Relaxed point defects in AlI3Cl6 (C2/c)

Each is one defect in a periodic cell, named by the atoms that it adds and removes. Nearby atoms may have rearranged, and its site needn't be the most stable one. Unless it was free, the lattice is the bulk crystal's, which may come from another functional.

Al in place of one I atom (Al9Cl48I23, charge +1, atomic moments summing to 0.7 μB), loosely relaxed in r2SCAN+rVV10:
80
Lattice="13.642 3.5532 0.0495 0 14.2127 0 -4.8433 7.1064 13.1703" pbc="T T T"
Cl 4.528 11.904 0.066
Al 9.93 3.817 0.386
Al 10.061 10.851 0.445
Cl 8.348 16.661 0.616
Cl 8.437 9.524 0.652
Cl 2.459 7.282 1.174
I 0.281 12.594 1.313
Cl 2.453 14.438 1.26
I 0.307 5.354 1.393
Cl 12.09 14.667 1.42
Cl 12.173 7.372 1.594
Cl 11.321 11.051 2.138
I 7.343 12.988 2.131
Cl 11.074 18.383 2.134
I 7.406 5.897 2.233
I 2.225 3.746 2.55
Cl 5.756 9.413 2.822
I 2.129 10.949 2.857
Cl 5.525 13.113 3.615
I 9.203 14.427 3.709
I 9.143 7.325 3.789
Cl 4.422 16.74 3.927
Cl 4.744 5.833 4.081
Cl 0.292 15.18 4.211
Cl 0.453 7.569 4.296
I 4.05 9.485 4.428
Cl -0.656 11.433 5.227
Cl 8.468 17.839 5.219
Cl -0.685 4.27 5.279
I 10.987 16.211 5.286
Al 3.96 18.422 5.264
I 10.998 9.16 5.44
Cl 8.683 10.83 5.372
Cl 3.195 13.634 5.682
Al 1.589 14.972 5.846
Al 1.232 7.484 6.227
Cl 2.363 17.048 6.419
Cl 2.765 5.929 6.548
Cl 6.511 15.141 6.499
Cl 6.644 8.243 6.599
Cl 2.141 9.394 6.675
Al 7.309 17.089 6.852
Cl 5.485 18.423 6.98
Al 7.425 10.25 7.056
Cl 5.806 11.606 7.129
Cl 0.467 14.389 7.615
Cl -0.106 6.968 7.831
I -2.32 8.816 7.815
I -2.016 15.909 7.788
Cl 9.436 13.766 7.953
Cl 9.642 20.707 8.061
Cl 8.274 17.253 8.695
Cl 8.565 10.04 8.815
I 4.669 15.178 8.831
I 4.812 8.224 8.851
Cl 3.232 11.733 9.221
I -0.415 10.428 9.397
I -0.257 17.529 9.489
Cl 3.464 18.787 9.711
I 6.665 13.734 10.344
I 6.737 20.888 10.321
Cl 3.131 8.225 10.498
Cl 3.037 15.276 10.51
I 1.596 11.781 10.926
Cl -2.181 13.606 10.909
Cl -2.202 6.543 10.968
I 1.619 18.887 11.193
Cl -3.288 10.097 11.792
Cl -3.228 17.186 11.814
I 8.528 12.141 11.889
Cl 6.421 17.349 11.901
I 8.58 19.262 11.876
Cl 6.42 10.237 11.95
Cl 0.487 15.301 12.617
Cl 0.475 8.191 12.708
Al -1.057 13.868 12.676
Al -1.106 21.011 12.749
Cl 4.323 12.849 12.881
Cl -0.179 11.912 13.158
Cl 4.465 19.972 13.201

Al in place of one Cl atom (Al9Cl47I24, charge +2), loosely relaxed in r2SCAN+rVV10:
80
Lattice="13.642 3.5532 0.0495 0 14.2127 0 -4.8433 7.1064 13.1703" pbc="T T T"
Cl 8.905 5.881 0.099
Al 9.985 10.973 0.528
Cl 8.027 2.504 0.64
Al 9.64 3.874 0.579
Cl 8.415 9.556 0.586
Cl 2.525 7.259 1.081
Cl 2.27 14.277 1.147
I 0.206 5.519 1.173
I -0.04 12.271 1.358
Cl 11.901 7.768 1.459
Cl 12.049 14.096 1.478
I 7.094 13.024 2.235
I 7.086 5.946 2.328
Cl 10.798 18.271 2.325
Cl 10.839 11.395 2.416
Cl 5.602 9.5 2.684
Cl 5.622 16.627 2.747
I 1.97 3.928 2.773
I 1.987 10.842 2.943
I 9.038 7.47 3.785
Cl 5.366 13.054 3.829
I 8.936 14.692 3.782
Cl 5.456 5.937 4.036
Cl 0.057 14.829 4.216
I 3.985 9.433 4.407
I 3.938 16.63 4.371
Cl 0.201 7.674 4.462
Cl -1.082 11.335 5.207
Cl -0.893 4.251 5.28
I 10.859 9.226 5.29
Cl 8.598 11.005 5.258
I 10.682 16.321 5.376
Cl 8.512 18.192 5.54
Al 1.182 14.563 5.959
Cl 2.842 5.879 6.15
Cl 2.624 13.055 6.086
Al 1.338 7.356 6.207
Cl 6.733 8.369 6.614
Cl 1.961 16.479 6.611
Cl 2.276 9.283 6.701
Cl 6.785 15.476 6.82
Al 7.391 10.443 6.974
Cl 5.718 11.715 7.111
Al 7.422 17.516 7.305
Cl 5.699 18.766 7.467
Cl -0.272 13.97 7.636
I -2.153 8.721 7.81
Cl 0.038 6.848 7.904
Cl 9.665 13.758 7.925
I -1.843 15.936 7.887
Cl -3.074 18.152 8.509
Cl 8.554 10.359 8.74
I 4.799 15.24 8.813
I 5.047 8.169 8.884
Cl 8.665 17.487 8.998
I -0.259 10.322 9.402
Cl 3.416 11.649 9.366
I 0.182 17.451 9.545
Cl 3.749 18.759 9.606
I 7.254 21.268 10.303
I 6.661 13.791 10.429
Cl 3.017 15.171 10.375
Cl 3.431 8.16 10.61
Al -2.209 18.25 10.658
Cl -2.524 6.26 10.764
Cl -2.041 13.502 10.811
I 1.702 11.696 10.981
I 2.055 18.892 11.184
I -3.912 16.643 11.687
Cl -3.208 9.718 11.793
Cl 6.094 10.388 12.093
I 8.375 12.095 12.086
Cl 6.588 17.743 12.181
Cl 0.345 21.899 12.385
Cl 0.543 15.199 12.542
Al -1.004 13.744 12.631
Cl -0.937 18.588 12.74
Al -1.376 20.782 12.692
Cl -0.189 11.789 13.164
Cl 4.152 20.04 13.16

Al in place of one Cl atom (Al9Cl47I24, charge +4), loosely relaxed in r2SCAN+rVV10:
80
Lattice="13.642 3.5532 0.0495 0 14.2127 0 -4.8433 7.1064 13.1703" pbc="T T T"
Cl 4.709 4.743 0.139
Cl 9.108 5.904 0.076
Cl 9.147 13.075 0.113
Al 9.929 3.903 0.602
Al 9.942 11.073 0.584
Cl 8.343 9.694 0.662
Cl 8.278 16.828 0.852
I 0.13 5.62 0.961
Cl 2.438 14.365 1.002
Cl 2.443 7.199 1.226
Cl 11.918 7.75 1.213
I 0.218 12.547 1.193
Cl 11.974 14.738 1.543
I 7.227 6.039 2.122
I 7.251 13.211 2.201
Cl 11.163 18.455 2.284
Cl 11.05 11.274 2.382
I 1.846 3.707 2.481
I 2.173 10.92 2.616
Cl 6.015 9.677 2.669
Cl 5.461 16.707 3.471
Cl 5.441 6.086 3.687
I 9.042 7.377 3.731
Cl 5.469 13.1 3.756
I 9.085 14.539 3.807
I 4.233 9.557 4.153
I 3.397 15.928 4.184
Cl 0.389 7.171 4.34
Al 0.949 5.031 4.512
Cl 0.601 15.066 4.666
Cl -0.678 3.986 5.39
Cl -0.468 11.77 5.362
Cl 8.699 17.929 5.431
I 10.683 9.266 5.538
Cl 8.807 10.838 5.454
I 10.807 16.525 5.481
Cl 2.591 5.509 5.937
Cl 2.889 12.821 5.966
Al 0.874 13.424 6.047
Al 1.358 7.378 6.398
Cl 2.249 9.258 6.515
Cl 6.684 8.273 6.624
Cl 6.615 15.374 6.708
Cl 5.879 18.821 7.046
Cl 6.002 11.733 7.067
Al 7.423 10.209 7.225
Al 7.364 17.342 7.196
Cl 0.047 6.789 7.911
I -2.273 8.882 7.928
Cl 9.476 13.777 7.958
Cl 0.241 13.944 8.023
I -2.088 15.765 8.017
Cl 9.714 20.768 8.074
I 4.831 8.219 8.935
Cl 8.667 10.028 8.886
I 4.698 15.323 8.912
Cl 8.58 17.244 8.893
Cl 3.439 18.909 9.288
Cl 3.348 11.746 9.353
I -0.309 10.4 9.511
I -0.16 17.436 9.462
I 6.668 13.827 10.422
I 6.831 21.008 10.447
Cl 3.159 8.251 10.575
Cl 3.055 15.323 10.581
Cl -2.023 6.472 10.787
I 1.709 11.724 11.027
Cl -2.219 13.425 11.023
I 1.768 18.95 10.965
Cl -3.252 10.045 11.822
Cl -3.004 17.161 11.762
I 8.507 12.169 11.956
I 8.706 19.405 11.978
Cl 6.268 10.377 12.054
Cl 6.401 17.612 12.101
Al -0.975 20.991 12.583
Cl 0.532 8.252 12.655
Al -1.035 13.77 12.725
Cl 0.452 15.25 12.666
Cl -0.051 19.068 13.157

Al in place of one Cl atom (Al9Cl47I24, charge -2), loosely relaxed in r2SCAN+rVV10:
80
Lattice="13.642 3.5532 0.0495 0 14.2127 0 -4.8433 7.1064 13.1703" pbc="T T T"
Cl 4.702 4.699 0.076
Cl 9.021 5.811 0.108
Al 9.94 3.647 0.49
Al 9.859 11.056 0.538
Cl 8.023 2.688 0.607
Cl 8.362 9.58 0.623
Cl 10.869 15.611 0.612
Al 1.888 13.844 1.24
I 0.336 5.684 1.271
Cl 11.949 7.998 1.278
Cl 2.771 7.285 1.413
I -0.363 12.066 1.554
I 1.185 1.893 2.036
Cl 11.014 4.3 2.214
I 7.297 5.958 2.245
I 7.009 13.051 2.159
Cl 10.961 11.473 2.284
Cl 5.79 9.53 2.846
I 2.144 11.793 2.934
Cl 5.761 16.736 3.067
I 9.21 7.451 3.741
I 8.921 14.542 3.723
Cl 5.355 13.143 3.843
Cl 5.635 6.024 3.95
Cl 0.214 7.94 4.451
I 4.203 9.441 4.605
I 4.025 16.713 4.679
Cl -0.096 14.396 4.839
Cl -1.14 10.866 5.097
I 10.829 16.09 5.239
Cl -0.7 4.116 5.259
I 11.087 9.131 5.33
Cl 8.846 10.934 5.385
Cl 8.867 18.143 5.39
Cl 2.843 5.997 5.882
Al 1.405 7.507 6.145
Cl 2.929 13.158 6.256
Al 1.282 14.458 6.435
Cl 6.904 15.569 6.63
Cl 6.979 8.29 6.731
Cl 1.904 16.521 6.676
Cl 2.281 9.393 6.787
Al 7.624 10.352 7.095
Al 7.628 17.579 7.097
Cl 6.013 11.707 7.203
Cl 6.057 18.97 7.248
Cl 0.146 6.86 7.826
I -2.032 8.671 7.879
Cl 9.746 13.686 7.937
Cl 9.776 20.785 7.891
I -2.051 15.72 7.963
Cl 0.141 13.91 8.219
I 4.818 15.571 8.536
I 4.998 8.267 8.767
Cl 8.755 10.198 8.864
Cl 8.753 17.335 8.87
Cl 3.366 19.006 9.271
Cl 3.391 11.831 9.4
I -0.225 17.428 9.448
I -0.199 10.32 9.506
I 6.727 14.136 10.17
Cl 3.105 15.441 10.17
Cl 3.301 8.284 10.423
I 6.908 21.05 10.433
Cl -2.061 6.283 10.605
I 1.69 18.923 10.954
I 1.717 11.783 11.06
Cl -2.175 13.604 11.117
Cl -3.225 10.171 11.556
Cl 6.097 10.848 11.679
I 8.433 12.459 11.81
Cl 6.3 17.703 12.004
Cl -3.099 17.164 12.094
I 8.583 19.387 12.159
Cl 0.664 15.146 12.559
Al -1.246 20.709 12.551
Cl 0.269 22.211 12.659
Al -0.952 13.811 12.829
Cl -0.198 18.782 13.018
Cl 4.039 20.062 13.167

Al in place of one Cl atom (Al9Cl47I24, charge -1, atomic moments summing to 0.5 μB), loosely relaxed in r2SCAN+rVV10:
80
Lattice="13.642 3.5532 0.0495 0 14.2127 0 -4.8433 7.1064 13.1703" pbc="T T T"
Cl 4.727 4.726 0.024
Cl 9.062 5.974 0.046
Al 9.94 3.93 0.398
Cl 8.183 2.734 0.561
Al 9.879 11.062 0.563
Cl 10.973 15.482 0.62
Cl 8.372 9.598 0.682
I 0.423 5.615 1.364
Cl 2.818 7.281 1.414
Cl 12.041 7.92 1.372
Al 1.677 13.48 1.541
I 1.576 1.735 1.572
I -0.435 11.788 1.592
Cl 11.155 4.308 2.094
I 7.284 5.971 2.256
Cl 11.02 11.498 2.28
I 7.11 13.048 2.282
Cl 5.836 9.476 2.927
I 2.233 11.471 2.991
Cl 5.726 16.697 2.994
I 9.231 7.444 3.756
I 9.009 14.606 3.798
Cl 5.647 5.939 3.953
Cl 5.444 13.112 3.952
Cl 0.17 7.97 4.531
Cl 0.049 14.496 4.517
I 3.968 16.725 4.586
I 4.249 9.344 4.686
Cl -0.655 4.175 5.238
I 11.095 9.138 5.289
Cl -1.04 11.083 5.32
Cl 8.818 10.906 5.352
I 10.849 16.228 5.364
Cl 8.805 18.192 5.404
Cl 2.793 5.944 5.876
Al 1.38 7.468 6.192
Cl 2.888 13.161 6.181
Al 1.26 14.494 6.257
Cl 6.837 15.609 6.61
Cl 1.85 16.552 6.598
Cl 6.996 8.245 6.752
Cl 2.319 9.326 6.841
Al 7.636 10.317 7.085
Al 7.561 17.609 7.108
Cl 6.019 11.661 7.239
Cl 5.975 18.986 7.257
Cl 0.135 6.835 7.893
I -2.058 8.644 7.92
Cl 9.713 13.645 7.905
I -2.116 15.811 7.88
Cl 9.715 20.875 7.899
Cl 0.008 13.915 7.956
I 4.691 15.6 8.454
I 5.035 8.249 8.8
Cl 8.8 10.154 8.836
Cl 8.707 17.372 8.866
Cl 3.412 11.83 9.344
Cl 3.327 19.034 9.27
I -0.287 17.461 9.422
I -0.208 10.332 9.481
I 6.603 14.191 10.098
Cl 2.955 15.438 10.063
I 6.911 20.995 10.45
Cl 3.339 8.296 10.457
I 1.685 18.912 10.948
I 1.728 11.825 10.99
Cl -2.462 6.395 11.08
Cl -2.116 13.671 11.07
Cl -3.407 10.517 11.402
Cl 6.165 10.815 11.663
I 8.408 12.594 11.67
Cl 6.305 17.652 12.034
Cl -3.101 17.101 12.098
I 8.587 19.306 12.162
Cl 0.698 15.189 12.57
Al -1.171 20.649 12.735
Al -0.919 13.847 12.806
Cl 0.221 22.208 12.861
Cl -0.211 18.738 13.128
Cl 4.039 20.056 13.189

I in place of one Al atom (Al7Cl48I25, charge -2), loosely relaxed in r2SCAN+rVV10:
80
Lattice="13.642 3.5532 0.0495 0 14.2127 0 -4.8433 7.1064 13.1703" pbc="T T T"
Cl 4.671 4.719 0.052
Al 9.687 3.854 0.317
Cl 8.071 2.516 0.392
Al 9.912 11.073 0.481
Cl 8.331 9.669 0.603
Cl 2.485 14.417 1.219
I 0.262 12.639 1.317
I 0.324 5.425 1.374
Cl 2.611 7.219 1.436
Cl 12.03 14.752 1.412
Cl 12.062 7.591 1.453
Cl 10.791 18.177 2.092
Cl 11.058 11.263 2.247
I 7.229 5.953 2.262
I 7.119 13.134 2.265
Cl 5.785 9.507 2.789
I 2.126 10.93 2.816
Cl 5.732 16.648 2.781
I 2.23 3.804 3.115
I 9.181 7.45 3.801
I 9.079 14.567 3.768
Cl 5.578 6 3.94
Cl 5.384 13.08 3.941
Cl -0.655 15.455 4.157
Cl 0.238 7.693 4.405
I 4.068 9.526 4.405
I 4.187 16.791 4.706
I 1.327 14.202 4.916
Cl -0.917 10.904 5.159
Cl -0.795 4.232 5.407
I 10.946 9.153 5.429
Cl 8.678 10.937 5.376
I 11.043 16.097 5.358
Cl 8.88 18.017 5.491
Cl 3.442 13.001 5.801
Cl 3.027 6.197 6.074
Al 1.384 7.51 6.165
Cl 6.691 8.325 6.588
Cl 2.158 9.514 6.588
Cl 6.711 15.5 6.643
Cl 2.737 16.946 6.81
Al 7.522 10.287 7.106
Al 7.595 17.457 7.154
Cl 6.042 18.872 7.314
Cl 5.957 11.663 7.361
Cl 0.129 6.905 7.846
I -2.198 8.604 7.905
I -2.078 15.613 8.024
Cl 9.75 20.907 7.997
Cl 9.536 13.538 8.055
Cl -0.357 13.783 8.131
I 4.723 15.405 8.737
I 4.828 8.267 8.766
Cl 8.705 9.986 8.82
Cl 8.699 17.097 8.913
Cl 2.995 11.991 9.048
I -0.419 10.344 9.424
I -0.295 17.362 9.372
Cl 3.434 19.017 9.502
Cl 3.071 8.321 10.337
I 6.577 13.987 10.335
Cl 2.989 15.424 10.326
I 6.752 21.044 10.392
I 1.518 11.882 10.882
Cl -2.307 6.402 10.955
I 1.649 18.965 11.036
Cl -2.373 13.516 11.205
Cl 6.119 10.445 11.802
Cl -3.291 9.979 11.907
Cl -3.184 17.176 11.904
I 8.432 12.162 11.96
Cl 6.347 17.535 11.987
I 8.54 19.355 11.952
Cl 0.411 8.12 12.495
Cl 0.471 15.209 12.604
Al -1.14 20.92 12.682
Al -1.077 13.791 12.842
Cl 4.111 13.004 13.125
Cl 4.351 20.152 13.135
Cl -0.301 18.961 13.185

I in place of one Al atom (Al7Cl48I25, charge -1, atomic moments summing to 0.7 μB), loosely relaxed in r2SCAN+rVV10:
80
Lattice="13.642 3.5532 0.0495 0 14.2127 0 -4.8433 7.1064 13.1703" pbc="T T T"
Cl 4.624 4.755 0.05
Al 9.736 3.879 0.349
Cl 8.13 2.528 0.456
Al 9.891 11.049 0.493
Cl 8.306 9.657 0.619
I 0.251 12.639 1.295
Cl 2.481 14.427 1.253
I 0.317 5.452 1.359
Cl 2.569 7.27 1.373
Cl 12.015 14.763 1.421
Cl 12.066 7.597 1.48
Cl 10.87 18.227 2.113
Cl 11.046 11.272 2.244
I 7.137 13.107 2.163
I 7.228 5.955 2.264
Cl 5.763 9.512 2.784
I 2.11 10.932 2.827
Cl 5.702 16.636 2.779
I 2.205 3.824 3.08
I 9.056 14.545 3.747
I 9.175 7.437 3.803
Cl 5.46 13.08 3.83
Cl 5.564 5.989 3.932
Cl -0.644 15.393 4.344
Cl 0.223 7.725 4.412
I 4.052 9.533 4.408
I 4.144 16.771 4.686
I 1.33 14.09 5.038
Cl -0.961 10.908 5.153
Cl -0.764 4.294 5.401
I 10.944 9.177 5.395
Cl 8.664 10.912 5.356
I 10.95 16.057 5.379
Cl 8.837 17.994 5.46
Cl 3.342 12.936 5.962
Cl 3.007 6.186 6.064
Al 1.377 7.515 6.167
Cl 6.659 8.316 6.589
Cl 2.166 9.518 6.592
Cl 6.701 15.488 6.658
Cl 2.643 16.885 6.755
Al 7.515 10.273 7.095
Al 7.573 17.45 7.154
Cl 6.025 18.87 7.309
Cl 5.971 11.678 7.353
Cl -0.082 13.888 7.833
I -1.969 15.619 7.845
Cl 0.134 6.936 7.866
I -2.202 8.618 7.92
Cl 9.81 20.762 8.012
Cl 9.501 13.517 8.054
I 4.816 8.266 8.794
Cl 8.72 9.941 8.79
I 4.725 15.414 8.767
Cl 8.721 17.127 8.89
Cl 3.091 11.948 9.176
I -0.424 10.372 9.433
I -0.239 17.349 9.372
Cl 3.398 18.991 9.479
I 6.586 13.998 10.345
Cl 3.081 8.315 10.389
Cl 3.01 15.411 10.379
I 6.75 21.031 10.389
I 1.515 11.896 10.927
Cl -2.338 6.42 10.991
I 1.615 18.951 11.015
Cl -2.294 13.59 11.101
Cl 6.151 10.459 11.821
Cl -3.271 10.01 11.881
I 8.445 12.194 11.943
Cl -3.189 17.173 11.906
Cl 6.306 17.553 11.981
I 8.535 19.349 11.972
Cl 0.413 8.118 12.516
Cl 0.489 15.244 12.629
Al -1.148 20.93 12.703
Al -1.079 13.839 12.804
Cl 4.141 13.018 13.151
Cl -0.322 18.957 13.184
Cl 4.27 20.137 13.17

I in place of one Cl atom (Al8Cl47I25, charge -2), loosely relaxed in r2SCAN+rVV10:
80
Lattice="13.642 3.5532 0.0495 0 14.2127 0 -4.8433 7.1064 13.1703" pbc="T T T"
Cl 9.047 5.895 0.033
Cl 4.362 12.085 0.175
Cl 9.44 12.813 0.251
Al 9.872 3.935 0.581
Al 9.974 10.7 0.604
Cl 8.24 9.484 0.766
Cl 8.297 16.769 0.801
Cl 2.493 7.369 1.106
I 0.295 5.506 1.179
Cl 2.312 14.626 1.221
I 0.177 12.693 1.315
Cl 12.207 7.48 1.472
Cl 11.891 14.923 1.664
I 7.257 12.97 1.957
I 7.189 6.05 2.215
Cl 11.043 18.477 2.306
Cl 11.029 10.838 2.44
Cl 5.749 9.598 2.734
I 2.171 3.982 2.831
I 2.06 11.066 2.843
Cl 5.797 16.758 2.851
Cl 5.433 13.185 3.493
I 9.187 7.398 3.808
I 9.15 14.301 3.791
Cl 5.497 6.091 3.859
Cl 0.315 7.733 4.232
Cl 0.26 14.844 4.324
I 4.059 9.647 4.38
I 4.064 16.72 4.447
Cl -0.692 4.048 5.108
Cl -0.759 11.267 5.271
Cl 8.48 17.639 5.281
I 10.866 16.066 5.405
I 11.027 8.91 5.501
Cl 8.81 10.744 5.535
Cl 3.028 13.303 5.938
Cl 3.001 6.208 6.024
Al 1.426 7.613 6.016
Al 1.378 14.62 6.101
Cl 2.161 9.617 6.496
Cl 6.622 8.249 6.635
Cl 2.152 16.625 6.595
Cl 6.449 15.321 6.679
Al 7.346 17.298 7.121
Al 7.465 10.19 7.164
Cl 5.929 11.642 7.182
I -2.437 15.436 7.287
Cl 5.805 18.732 7.261
Cl 9.209 20.242 7.417
Cl 0.134 7.106 7.686
Cl 0.123 14.01 7.743
I -2.198 8.732 7.779
Cl 9.491 13.587 8.076
I 4.825 8.173 8.947
Cl 8.602 9.945 8.922
I 4.636 15.356 8.88
Cl 8.474 17.008 8.871
I -0.653 18.155 8.855
Cl 3.273 11.759 9.317
I -0.361 10.339 9.414
Cl 3.478 18.908 9.914
I 6.564 13.824 10.352
Cl 2.963 15.349 10.533
Cl 3.242 8.287 10.69
I -2.516 17.276 10.69
I 6.969 20.908 10.72
Cl -2.25 13.457 10.87
Cl -2.205 6.846 10.966
I 1.592 11.779 10.968
I 1.723 19.056 11.506
Cl -3.387 10.182 11.699
I 8.459 12.216 11.91
Cl 6.248 10.39 12.067
Cl 6.292 17.139 12.129
Cl 0.454 15.266 12.48
I 8.776 19.726 12.48
Al -1.105 13.854 12.585
Cl 0.421 8.368 12.779
Al -1.148 21.175 12.785
Cl -0.243 11.911 13.167

I in place of one Cl atom (Al8Cl47I25, charge -4, atomic moments summing to 2.8 μB), loosely relaxed in r2SCAN+rVV10:
80
Lattice="13.642 3.5532 0.0495 0 14.2127 0 -4.8433 7.1064 13.1703" pbc="T T T"
Cl 9.219 5.912 0.075
Cl 9.174 13.033 0.078
Al 9.883 11.016 0.533
Al 9.9 3.89 0.56
Cl 8.303 9.621 0.597
Cl 8.298 16.736 0.636
I 0.221 5.736 0.983
Cl 11.962 7.873 1.131
I 0.236 12.792 1.091
Cl 11.941 14.879 1.142
Cl 2.518 7.406 1.178
I 2.558 14.604 1.472
I 7.176 5.913 2.075
I 7.163 13.005 2.122
Cl 10.986 11.206 2.318
Cl 10.987 18.309 2.353
I 1.936 10.928 2.807
I 1.97 4.035 2.902
Cl 5.752 9.464 2.853
Cl 5.741 16.573 2.951
Cl 5.442 5.927 3.686
I 9.229 7.447 3.797
Cl 5.473 12.993 3.778
I 9.229 14.541 3.83
Cl 0.239 7.644 4.337
Cl 0.176 14.818 4.374
I 4.071 9.422 4.519
I 4.082 16.583 4.651
Cl -0.753 4.275 5.444
Cl 8.67 10.899 5.405
Cl -0.718 11.389 5.426
Cl 8.695 17.989 5.417
I 10.964 9.204 5.562
I 10.978 16.291 5.57
Cl 2.872 13.163 6.026
Cl 2.935 6.053 6.061
Al 1.347 7.438 6.118
Al 1.305 14.568 6.14
Cl 6.763 8.292 6.641
Cl 2.081 9.441 6.597
Cl 2.026 16.57 6.638
Cl 6.773 15.398 6.656
Al 7.45 10.315 7.111
Al 7.468 17.414 7.123
Cl 5.84 11.673 7.204
Cl 5.889 18.81 7.207
I -2.197 8.564 7.62
I -2.218 15.667 7.627
Cl 9.495 20.598 7.742
Cl 0.091 6.873 7.806
Cl 9.511 13.484 7.756
Cl 0.057 13.972 7.823
I 4.77 8.28 8.704
I 4.723 15.386 8.659
Cl 8.562 10.113 8.892
Cl 8.572 17.211 8.908
I -0.43 10.344 9.392
I -0.454 17.438 9.392
Cl 3.422 18.899 9.493
Cl 3.383 11.792 9.563
Cl 3.046 8.236 10.318
Cl 2.982 15.35 10.261
I 6.777 13.858 10.391
I 6.789 20.979 10.399
Cl -2.152 6.582 10.859
Cl -2.207 13.688 10.892
I 1.697 18.893 11.11
I 1.648 11.834 11.172
Cl -3.215 10.011 11.904
Cl 6.286 10.407 12.03
Cl -3.2 17.113 11.969
Cl 6.262 17.56 11.983
I 8.55 12.127 12.145
I 8.528 19.274 12.115
Cl 0.659 22.287 12.498
Cl 0.523 15.228 12.579
Al -0.959 20.935 12.586
Al -1.091 13.873 12.671
Cl -0.357 18.907 13.114
Cl -0.42 11.853 13.165

I in place of one Cl atom (Al8Cl47I25, charge -1, atomic moments summing to 0.7 μB), relaxed in r2SCAN+rVV10:
80
Lattice="13.642 3.5532 0.0495 0 14.2127 0 -4.8433 7.1064 13.1703" pbc="T T T"
Cl 4.61 4.802 0.032
Cl 4.541 12.049 0.102
Cl 9.281 12.875 0.195
Al 9.862 3.949 0.567
Al 9.886 10.778 0.581
Cl 8.143 9.572 0.722
Cl 8.291 16.769 0.759
Cl 2.461 7.376 1.074
I 0.26 5.509 1.193
Cl 2.372 14.534 1.182
I 0.173 12.666 1.287
Cl 12.138 7.527 1.507
Cl 11.864 14.933 1.654
I 7.239 13.006 2.128
I 7.201 6.061 2.231
Cl 11.023 18.476 2.301
Cl 10.95 10.955 2.408
Cl 5.715 9.583 2.743
I 2.143 3.984 2.822
I 2.058 11.032 2.821
Cl 5.81 16.751 2.855
Cl 5.447 13.15 3.681
I 9.176 7.424 3.821
I 9.139 14.392 3.819
Cl 5.513 6.08 3.881
Cl 0.277 7.698 4.272
Cl 0.272 14.863 4.295
I 4.018 9.592 4.381
I 4.062 16.737 4.431
Cl -0.69 4.122 5.25
Cl -0.767 11.27 5.255
Cl 8.558 17.76 5.324
I 10.903 16.13 5.38
I 11.01 9 5.497
Cl 8.755 10.775 5.507
Cl 3.017 13.273 5.937
Cl 2.99 6.155 6.031
Al 1.384 7.526 6.058
Al 1.385 14.609 6.068
Cl 2.126 9.529 6.54
Cl 2.149 16.606 6.6
Cl 6.639 8.24 6.668
Cl 6.52 15.354 6.666
Al 7.401 17.32 7.13
Al 7.455 10.207 7.169
Cl 5.888 11.622 7.217
Cl 5.861 18.755 7.282
I -2.322 15.543 7.399
Cl 9.343 20.388 7.52
Cl 0.089 6.958 7.719
Cl 0.114 13.988 7.71
I -2.188 8.699 7.774
Cl 9.53 13.605 8.005
I 4.817 8.198 8.911
Cl 8.607 9.985 8.921
I 4.671 15.336 8.857
Cl 8.557 17.042 8.864
I -0.39 17.703 9.161
Cl 3.259 11.755 9.317
I -0.36 10.307 9.411
Cl 3.368 18.934 9.562
I 6.603 13.841 10.365
Cl 2.963 15.339 10.478
Cl 3.173 8.27 10.604
I 6.845 20.989 10.666
Cl -2.128 6.741 10.915
Cl -2.23 13.411 10.862
I -2.58 17.168 10.936
I 1.579 11.764 10.972
I 1.717 19.074 11.244
Cl -3.327 10.153 11.736
I 8.485 12.228 11.935
Cl 6.254 10.42 12.056
Cl 6.223 17.23 12.117
I 8.702 19.792 12.406
Cl 0.455 15.248 12.457
Al -1.106 13.833 12.59
Cl 0.469 8.33 12.74
Al -1.09 21.126 12.742
Cl 4.193 13.018 13.199

I in place of one Cl atom (Al8Cl47I25, charge +1, atomic moments summing to 0.7 μB), loosely relaxed in r2SCAN+rVV10:
80
Lattice="13.642 3.5532 0.0495 0 14.2127 0 -4.8433 7.1064 13.1703" pbc="T T T"
Cl 4.637 11.891 0.048
Cl 9.09 5.898 0.077
Cl 9.026 12.998 0.054
Al 9.89 3.907 0.534
Al 9.826 11.003 0.543
Cl 8.297 16.742 0.642
Cl 8.218 9.643 0.698
Cl 2.48 7.354 1.203
Cl 2.479 14.4 1.186
I 0.254 5.508 1.261
I 0.259 12.58 1.269
Cl 12.022 7.636 1.435
Cl 12.085 14.643 1.445
I 7.178 6.001 2.23
Cl 11.012 11.275 2.268
I 7.187 13.122 2.268
Cl 11.07 18.318 2.273
I 2.131 3.883 2.829
Cl 5.789 16.707 2.838
Cl 5.793 9.606 2.864
I 2.173 10.971 2.927
Cl 5.447 6.041 3.835
I 9.114 7.431 3.81
I 9.125 14.566 3.817
Cl 5.474 13.157 3.892
Cl 0.202 7.734 4.341
Cl 0.259 14.764 4.288
I 4.056 16.662 4.435
I 4.073 9.547 4.474
Cl -0.782 4.119 5.177
Cl -0.796 11.21 5.201
I 10.968 9.082 5.358
I 10.964 16.182 5.41
Cl 8.732 10.887 5.453
Cl 8.75 18.018 5.495
Cl 2.915 6.074 5.992
Cl 2.953 13.169 6.032
Al 1.327 7.46 6.101
Al 1.36 14.549 6.075
Cl 6.637 8.326 6.631
Cl 2.146 9.439 6.613
Cl 2.118 16.542 6.588
Cl 6.695 15.438 6.68
Al 7.472 10.303 7.135
Al 7.455 17.44 7.158
Cl 5.841 18.801 7.213
Cl 5.885 11.688 7.26
Cl 0.048 13.977 7.735
Cl 0.054 6.876 7.776
I -2.174 8.707 7.845
I -2.14 15.782 7.761
Cl 9.64 20.789 7.946
Cl 9.574 13.66 8.028
I 4.703 8.232 8.754
I 4.768 15.325 8.811
Cl 8.613 10.018 8.888
Cl 8.564 17.254 8.945
Cl 3.318 18.825 9.345
I -0.327 10.346 9.421
Cl 3.346 11.737 9.4
I -0.269 17.395 9.361
I 6.57 20.973 10.303
Cl 2.988 8.172 10.373
I 6.689 13.893 10.401
Cl 3.04 15.29 10.422
Cl -2.105 6.501 10.924
Cl -2.233 13.71 10.929
I 1.615 11.778 11.003
I 1.651 18.857 11
I -3.168 17.597 11.63
Cl -3.205 10.084 11.814
Cl 6.303 10.426 12.012
I 8.537 12.234 11.976
Cl 6.197 17.493 12.021
I 8.462 19.375 11.993
Cl 0.545 8.172 12.627
Cl 0.502 15.261 12.602
Al -1.089 13.875 12.697
Al -1.013 20.981 12.726
Cl -0.306 11.881 13.152
